Relaxed structures from a DFT study of the aqueous cleavage of the Ge-H bond of Ge(SiH3)2(OH)-H (a cluster model of SiGe) by water; 3 further explicit waters

They can include metastable forms and fragments. Learned potentials proposed many of the starting structures.

The reactants' complex (1 Ge, 16 H, 5 O and 2 Si atoms, singlet), relaxed in B3LYP-D4 in a continuum of water:
24
pbc="F F F"
O 0.548 -1.644 -0.048
Ge -1.176 -1.421 -0.653
Si -2.12 0.516 0.41
Si -1.091 -1.303 -3.049
H -1.866 -2.712 -0.164
O 2.185 0.221 -1.182
O 0.975 1.51 2.724
O 0.85 -1.207 2.59
O 1.487 2.458 0.217
H 1.156 -0.981 -0.467
H -3.566 0.599 0.074
H -1.97 0.426 1.884
H -1.446 1.747 -0.074
H -0.289 -0.121 -3.459
H -2.467 -1.17 -3.594
H -0.461 -2.53 -3.604
H 1.932 0.36 -2.107
H 1.934 1.061 -0.717
H 0.107 1.797 3.045
H 0.923 0.519 2.697
H 0.761 -1.414 1.62
H 1.681 -1.623 2.864
H 0.645 2.784 -0.135
H 1.268 2.127 1.127

The products' complex (1 Ge, 16 H, 5 O and 2 Si atoms, singlet), relaxed in B3LYP-D4 in a continuum of water:
24
pbc="F F F"
O 0.37 -0.254 2.24
Ge -0.216 -0.534 0.516
Si -1.183 -2.729 0.353
Si -1.406 1.504 0.048
H -3.009 -0.821 -1.793
O 0.715 -1.239 -3.135
O 1.296 -0.619 -0.503
O 2.476 1.848 -0.342
O 2.011 1.938 2.357
H 0.771 -1.043 2.639
H -1.059 -3.221 -1.039
H -0.451 -3.631 1.278
H -2.611 -2.66 0.745
H -2.841 1.328 0.38
H -0.831 2.594 0.875
H -1.259 1.831 -1.39
H -0.236 -1.075 -3.217
H -2.356 -0.831 -2.184
H 1.754 0.261 -0.518
H 0.921 -1.014 -2.196
H 2.312 1.992 0.624
H 1.956 2.531 -0.793
H 1.406 1.156 2.396
H 1.473 2.686 2.657
